Relaxed crystal structures

Sc3InHfN5 (R3m), relaxed in r2SCAN:
{"group": "R3m", "cell": {"a": 3.211, "c": 39.159}, "sites": [["In", "3a", 0, 0, 0], ["Sc", "3a", 0, 0, 0.4005], ["Hf", "3a", 0, 0, 0.8011], ["Sc", "3a", 0, 0, 0.2009], ["Sc", "3a", 0, 0, 0.5996], ["N", "3a", 0, 0, 0.7025], ["N", "3a", 0, 0, 0.1015], ["N", "3a", 0, 0, 0.4999], ["N", "3a", 0, 0, 0.9003], ["N", "3a", 0, 0, 0.2989]]}

Sc4InN5 (R-3m), relaxed in r2SCAN:
{"group": "R-3m", "cell": {"a": 3.211, "c": 39.056}, "sites": [["Sc", "6c", 0, 0, 0.1998], ["Sc", "6c", 0, 0, 0.4005], ["In", "3a", 0, 0, 0], ["N", "3b", 0, 0, 0.5], ["N", "6c", 0, 0, 0.1004], ["N", "6c", 0, 0, 0.2982]]}

Y6In2HfN9 (P-31m), relaxed in r2SCAN:
{"group": "P-31m", "cell": {"a": 5.882, "c": 8.288}, "sites": [["Hf", "1a", 0, 0, 0], ["In", "2c", "1/3", "2/3", 0], ["Y", "6k", 0.3345, 0, 0.3304], ["N", "6k", 0.6815, 0, 0.1552], ["N", "1b", 0, 0, 0.5], ["N", "2d", "1/3", "2/3", 0.5]]}

Lu15In4HfN20 (R3m), relaxed in r2SCAN:
{"group": "R3m", "cell": {"a": 6.68, "c": 40.497}, "sites": [["In", "3a", 0, 0, 0], ["In", "9b", 0.5001, 0.4999, 0], ["Lu", "3a", 0, 0, 0.2003], ["Lu", "9b", 0.4999, 0.5001, 0.2002], ["Lu", "3a", 0, 0, 0.399], ["Lu", "9b", 0.5001, 0.4999, 0.3991], ["Lu", "3a", 0, 0, 0.6009], ["Lu", "9b", 0.4999, 0.5001, 0.6009], ["Hf", "3a", 0, 0, 0.7999], ["Lu", "9b", 0.5, 0.5, 0.7998], ["N", "3a", 0, 0, 0.4999], ["N", "9b", 0.4947, 0.5053, 0.4987], ["N", "3a", 0, 0, 0.0993], ["N", "9b", 0.5051, 0.4949, 0.1005], ["N", "3a", 0, 0, 0.9007], ["N", "9b", 0.4991, 0.5009, 0.9003], ["N", "3a", 0, 0, 0.3005], ["N", "9b", 0.5, 0.5, 0.3004], ["N", "3a", 0, 0, 0.6997], ["N", "9b", 0.5009, 0.4991, 0.7003]]}

Lu15In4HfN20H (R3m), relaxed in r2SCAN:
{"group": "R3m", "cell": {"a": 6.702, "c": 40.439}, "sites": [["In", "3a", 0, 0, 0], ["In", "9b", 0.5013, 0.4987, 0.0007], ["Lu", "3a", 0, 0, 0.1994], ["Lu", "9b", 0.4975, 0.5025, 0.1994], ["Lu", "3a", 0, 0, 0.3996], ["Lu", "9b", 0.5002, 0.4998, 0.3996], ["Lu", "3a", 0, 0, 0.6006], ["Lu", "9b", 0.508, 0.492, 0.6014], ["Hf", "3a", 0, 0, 0.8003], ["Lu", "9b", 0.4998, 0.5002, 0.7997], ["N", "3a", 0, 0, 0.5], ["N", "9b", 0.4948, 0.5052, 0.499], ["N", "3a", 0, 0, 0.099], ["N", "9b", 0.5048, 0.4952, 0.1002], ["N", "3a", 0, 0, 0.8992], ["N", "9b", 0.4988, 0.5012, 0.9007], ["N", "3a", 0, 0, 0.3002], ["N", "9b", 0.5013, 0.4987, 0.2998], ["N", "3a", 0, 0, 0.6994], ["N", "9b", 0.5012, 0.4988, 0.6998], ["H", "3a", 0, 0, 0.9247]]}

Lu8Sc7In4HfN20 (R3m), relaxed in r2SCAN:
{"group": "R3m", "cell": {"a": 6.566, "c": 39.844}, "sites": [["In", "3a", 0, 0, 0], ["In", "9b", 0.5, 0.5, 0.0001], ["Sc", "3a", 0, 0, 0.1993], ["Sc", "9b", 0.499, 0.501, 0.1994], ["Lu", "3a", 0, 0, 0.4012], ["Lu", "9b", 0.5007, 0.4993, 0.4008], ["Lu", "3a", 0, 0, 0.5994], ["Lu", "9b", 0.4999, 0.5001, 0.5992], ["Hf", "3a", 0, 0, 0.8017], ["Sc", "9b", 0.4999, 0.5001, 0.8016], ["N", "3a", 0, 0, 0.5002], ["N", "9b", 0.4973, 0.5027, 0.4996], ["N", "3a", 0, 0, 0.1022], ["N", "9b", 0.5026, 0.4974, 0.1028], ["N", "3a", 0, 0, 0.8983], ["N", "9b", 0.4996, 0.5004, 0.898], ["N", "3a", 0, 0, 0.2998], ["N", "9b", 0.5, 0.5, 0.2997], ["N", "3a", 0, 0, 0.7008], ["N", "9b", 0.5006, 0.4994, 0.7011]]}

Lu21In6HfN28 (R-3), relaxed in r2SCAN:
{"group": "R-3", "cell": {"a": 8.841, "c": 32.468}, "sites": [["Hf", "3a", 0, 0, 0], ["In", "18f", 0.1431, 0.429, 0], ["Lu", "3b", 0, 0, 0.5], ["Lu", "18f", 0.1433, 0.4286, 0.4999], ["Lu", "6c", 0, 0, 0.2511], ["Lu", "18f", 0.1425, 0.4286, 0.251], ["Lu", "18f", 0.8577, 0.5721, 0.2502], ["N", "6c", 0, 0, 0.125], ["N", "18f", 0.1432, 0.4291, 0.1241], ["N", "18f", 0.8577, 0.5717, 0.1241], ["N", "6c", 0, 0, 0.3746], ["N", "18f", 0.1425, 0.4278, 0.3743], ["N", "18f", 0.8481, 0.56, 0.3738]]}

Lu15In4NbN20 (R3m), relaxed in r2SCAN:
{"group": "R3m", "cell": {"a": 6.664, "c": 40.412}, "sites": [["In", "3a", 0, 0, 0], ["In", "9b", 0.5001, 0.4999, -0.0001], ["Lu", "3a", 0, 0, 0.1996], ["Lu", "9b", 0.5004, 0.4996, 0.1996], ["Lu", "3a", 0, 0, 0.3992], ["Lu", "9b", 0.4995, 0.5005, 0.3993], ["Lu", "3a", 0, 0, 0.6006], ["Lu", "9b", 0.5, 0.5, 0.6006], ["Nb", "3a", 0, 0, 0.8002], ["Lu", "9b", 0.5001, 0.4999, 0.7996], ["N", "3a", 0, 0, 0.4996], ["N", "9b", 0.4934, 0.5066, 0.4983], ["N", "3a", 0, 0, 0.0993], ["N", "9b", 0.5063, 0.4937, 0.1007], ["N", "3a", 0, 0, 0.9003], ["N", "9b", 0.4991, 0.5009, 0.9], ["N", "3a", 0, 0, 0.3003], ["N", "9b", 0.5, 0.5, 0.3003], ["N", "3a", 0, 0, 0.6998], ["N", "9b", 0.5011, 0.4989, 0.7004]]}

Lu15In4ZrN20 (R3m), relaxed in r2SCAN:
{"group": "R3m", "cell": {"a": 6.684, "c": 40.525}, "sites": [["In", "3a", 0, 0, 0], ["In", "9b", 0.5001, 0.4999, 0], ["Lu", "3a", 0, 0, 0.2003], ["Lu", "9b", 0.4998, 0.5002, 0.2003], ["Lu", "3a", 0, 0, 0.3989], ["Lu", "9b", 0.5002, 0.4998, 0.3991], ["Lu", "3a", 0, 0, 0.601], ["Lu", "9b", 0.4999, 0.5001, 0.601], ["Zr", "3a", 0, 0, 0.8], ["Lu", "9b", 0.5001, 0.4999, 0.7998], ["N", "3a", 0, 0, 0.4999], ["N", "9b", 0.496, 0.504, 0.499], ["N", "3a", 0, 0, 0.0993], ["N", "9b", 0.5039, 0.4961, 0.1002], ["N", "3a", 0, 0, 0.9008], ["N", "9b", 0.4993, 0.5007, 0.9004], ["N", "3a", 0, 0, 0.3005], ["N", "9b", 0.5, 0.5, 0.3004], ["N", "3a", 0, 0, 0.6998], ["N", "9b", 0.5007, 0.4993, 0.7002]]}

Lu15In4TiN20 (R3m), relaxed in r2SCAN:
{"group": "R3m", "cell": {"a": 6.662, "c": 40.38}, "sites": [["In", "3a", 0, 0, 0], ["In", "9b", 0.5002, 0.4998, -0.0003], ["Lu", "3a", 0, 0, 0.1997], ["Lu", "9b", 0.5009, 0.4991, 0.1992], ["Lu", "3a", 0, 0, 0.3987], ["Lu", "9b", 0.499, 0.501, 0.3994], ["Lu", "3a", 0, 0, 0.6003], ["Lu", "9b", 0.4998, 0.5002, 0.6005], ["Ti", "3a", 0, 0, 0.8001], ["Lu", "9b", 0.5003, 0.4997, 0.7993], ["N", "3a", 0, 0, 0.4994], ["N", "9b", 0.4924, 0.5076, 0.4979], ["N", "3a", 0, 0, 0.0991], ["N", "9b", 0.5061, 0.4939, 0.1005], ["N", "3a", 0, 0, 0.9001], ["N", "9b", 0.4987, 0.5013, 0.8996], ["N", "3a", 0, 0, 0.3001], ["N", "9b", 0.4999, 0.5001, 0.2999], ["N", "3a", 0, 0, 0.6995], ["N", "9b", 0.5009, 0.4991, 0.7001]]}

Lu27In7ZrN35 (R3), relaxed in r2SCAN:
{"group": "R3", "cell": {"a": 8.853, "c": 40.552}, "sites": [["In", "3a", 0, 0, 0], ["In", "9b", 0.1428, 0.4285, 0], ["In", "9b", 0.8571, 0.5713, 0], ["Lu", "3a", 0, 0, 0.2003], ["Lu", "9b", 0.1435, 0.4285, 0.2004], ["Lu", "9b", 0.8573, 0.5717, 0.2004], ["Lu", "3a", 0, 0, 0.399], ["Lu", "9b", 0.1428, 0.4285, 0.3989], ["Lu", "9b", 0.8563, 0.5715, 0.3989], ["Lu", "3a", 0, 0, 0.6011], ["Lu", "9b", 0.1429, 0.4286, 0.6011], ["Lu", "9b", 0.857, 0.5714, 0.6011], ["Zr", "3a", 0, 0, 0.7999], ["Lu", "9b", 0.1429, 0.4289, 0.7998], ["Lu", "9b", 0.8572, 0.5711, 0.7998], ["N", "3a", 0, 0, 0.5], ["N", "9b", 0.1485, 0.4358, 0.499], ["N", "9b", 0.8567, 0.572, 0.5], ["N", "3a", 0, 0, 0.0993], ["N", "9b", 0.1433, 0.428, 0.0993], ["N", "9b", 0.8516, 0.5643, 0.1003], ["N", "3a", 0, 0, 0.9007], ["N", "9b", 0.1424, 0.4279, 0.9006], ["N", "9b", 0.8573, 0.5712, 0.9005], ["N", "3a", 0, 0, 0.3004], ["N", "9b", 0.1428, 0.4286, 0.3003], ["N", "9b", 0.8571, 0.5715, 0.3004], ["N", "3a", 0, 0, 0.6998], ["N", "9b", 0.1428, 0.4288, 0.7001], ["N", "9b", 0.8577, 0.5721, 0.6999]]}

Lu27In7ZrN35H (P1), relaxed in r2SCAN:
{"group": "P1", "cell": {"a": 8.871, "b": 8.867, "c": 14.468, "alpha": 90.01, "beta": 72.12, "gamma": 120}, "sites": [["In", "1a", 0, 0, 0], ["In", "1a", 0.1428, 0.4287, 0], ["In", "1a", 0.2855, 0.8577, 0.0001], ["In", "1a", 0.4291, 0.2862, 0], ["In", "1a", 0.5715, 0.7145, 0.0002], ["In", "1a", 0.714, 0.1427, 0], ["In", "1a", 0.8569, 0.5716, 0.0001], ["Lu", "1a", 0.6001, 0.7994, 0.601], ["Lu", "1a", 0.7445, 0.2291, 0.5998], ["Lu", "1a", 0.8848, 0.6562, 0.6015], ["Lu", "1a", 0.0259, 0.0841, 0.6016], ["Lu", "1a", 0.1712, 0.5163, 0.6013], ["Lu", "1a", 0.3124, 0.943, 0.6018], ["Lu", "1a", 0.4545, 0.371, 0.6015], ["Lu", "1a", 0.2017, 0.6007, 0.1962], ["Lu", "1a", 0.3448, 0.0298, 0.1967], ["Lu", "1a", 0.4872, 0.458, 0.197], ["Lu", "1a", 0.6306, 0.886, 0.1967], ["Lu", "1a", 0.7749, 0.3161, 0.1959], ["Lu", "1a", 0.9175, 0.7451, 0.1968], ["Lu", "1a", 0.0588, 0.1737, 0.1959], ["Lu", "1a", 0.7974, 0.3989, 0.8038], ["Lu", "1a", 0.9402, 0.8276, 0.8039], ["Lu", "1a", 0.0834, 0.256, 0.8037], ["Lu", "1a", 0.2259, 0.6846, 0.8038], ["Lu", "1a", 0.3692, 0.1134, 0.8035], ["Lu", "1a", 0.512, 0.5422, 0.8038], ["Lu", "1a", 0.6544, 0.9704, 0.8038], ["Zr", "1a", 0.3994, 0.1998, 0.4007], ["Lu", "1a", 0.5432, 0.6295, 0.3993], ["Lu", "1a", 0.689, 0.0616, 0.4003], ["Lu", "1a", 0.8294, 0.4832, 0.4002], ["Lu", "1a", 0.9711, 0.9134, 0.3997], ["Lu", "1a", 0.1095, 0.3421, 0.4001], ["Lu", "1a", 0.2585, 0.7723, 0.3996], ["N", "1a", 0.0124, 0.5179, 0.5038], ["N", "1a", 0.1509, 0.9375, 0.4964], ["N", "1a", 0.287, 0.3546, 0.4969], ["N", "1a", 0.4322, 0.7875, 0.4999], ["N", "1a", 0.5449, 0.209, 0.4995], ["N", "1a", 0.7137, 0.6395, 0.5], ["N", "1a", 0.8584, 0.0565, 0.5039], ["N", "1a", 0.8011, 0.9011, 0.2981], ["N", "1a", 0.9519, 0.3324, 0.2869], ["N", "1a", 0.086, 0.7558, 0.2979], ["N", "1a", 0.2324, 0.1869, 0.3008], ["N", "1a", 0.3729, 0.6159, 0.2983], ["N", "1a", 0.5131, 0.0503, 0.3012], ["N", "1a", 0.6508, 0.4643, 0.3012], ["N", "1a", 0.1978, 0.0985, 0.7036], ["N", "1a", 0.3405, 0.5271, 0.7031], ["N", "1a", 0.4854, 0.9582, 0.7012], ["N", "1a", 0.6282, 0.3853, 0.7009], ["N", "1a", 0.7703, 0.8137, 0.7037], ["N", "1a", 0.9133, 0.2429, 0.7009], ["N", "1a", 0.0553, 0.6711, 0.7031], ["N", "1a", 0.3994, 0.7, 0.9009], ["N", "1a", 0.5427, 0.1288, 0.9004], ["N", "1a", 0.6852, 0.5567, 0.901], ["N", "1a", 0.8273, 0.9855, 0.9013], ["N", "1a", 0.9708, 0.4142, 0.9008], ["N", "1a", 0.1138, 0.843, 0.9014], ["N", "1a", 0.2563, 0.2713, 0.9012], ["N", "1a", 0.5997, 0.3002, 0.0992], ["N", "1a", 0.7423, 0.7288, 0.1007], ["N", "1a", 0.8851, 0.156, 0.0992], ["N", "1a", 0.0282, 0.5873, 0.0989], ["N", "1a", 0.1717, 0.0137, 0.0998], ["N", "1a", 0.317, 0.4435, 0.0986], ["N", "1a", 0.4586, 0.8733, 0.0995], ["H", "1a", 0.8391, 0.2783, 0.4515]]}

Lu27In7ZrN35 (P3), relaxed in r2SCAN:
{"group": "P3", "cell": {"a": 8.952, "c": 13.9}, "sites": [["In", "1a", 0, 0, 0], ["In", "3d", 0.1429, 0.4283, 0.0006], ["In", "3d", 0.8573, 0.5716, 0.0008], ["N", "1a", 0, 0, 0.1452], ["N", "3d", 0.1434, 0.4285, 0.1462], ["N", "3d", 0.858, 0.572, 0.1463], ["Lu", "1c", "2/3", "1/3", 0.221], ["Lu", "3d", 0.8098, 0.762, 0.2199], ["Lu", "3d", 0.5214, 0.9048, 0.2204], ["N", "1b", "1/3", "2/3", 0.3318], ["N", "3d", 0.477, 0.0944, 0.3318], ["N", "3d", 0.1819, 0.227, 0.3353], ["Zr", "1a", 0, 0, 0.4162], ["Lu", "3d", 0.1419, 0.4293, 0.4195], ["Lu", "3d", 0.8559, 0.571, 0.4194], ["N", "1c", "2/3", "1/3", 0.5264], ["N", "3d", 0.8122, 0.7654, 0.5248], ["N", "3d", 0.5235, 0.9052, 0.5265], ["Lu", "1b", "1/3", "2/3", 0.6149], ["Lu", "3d", 0.4761, 0.0952, 0.615], ["Lu", "3d", 0.1905, 0.238, 0.6145], ["N", "1a", 0, 0, 0.723], ["N", "3d", 0.1426, 0.4283, 0.723], ["N", "3d", 0.8571, 0.5712, 0.7228], ["Lu", "1c", "2/3", "1/3", 0.8107], ["Lu", "3d", 0.8096, 0.7619, 0.8104], ["Lu", "3d", 0.5239, 0.9047, 0.8105], ["N", "1b", "1/3", "2/3", 0.9172], ["N", "3d", 0.4762, 0.0952, 0.9171], ["N", "3d", 0.1906, 0.2383, 0.9168]]}
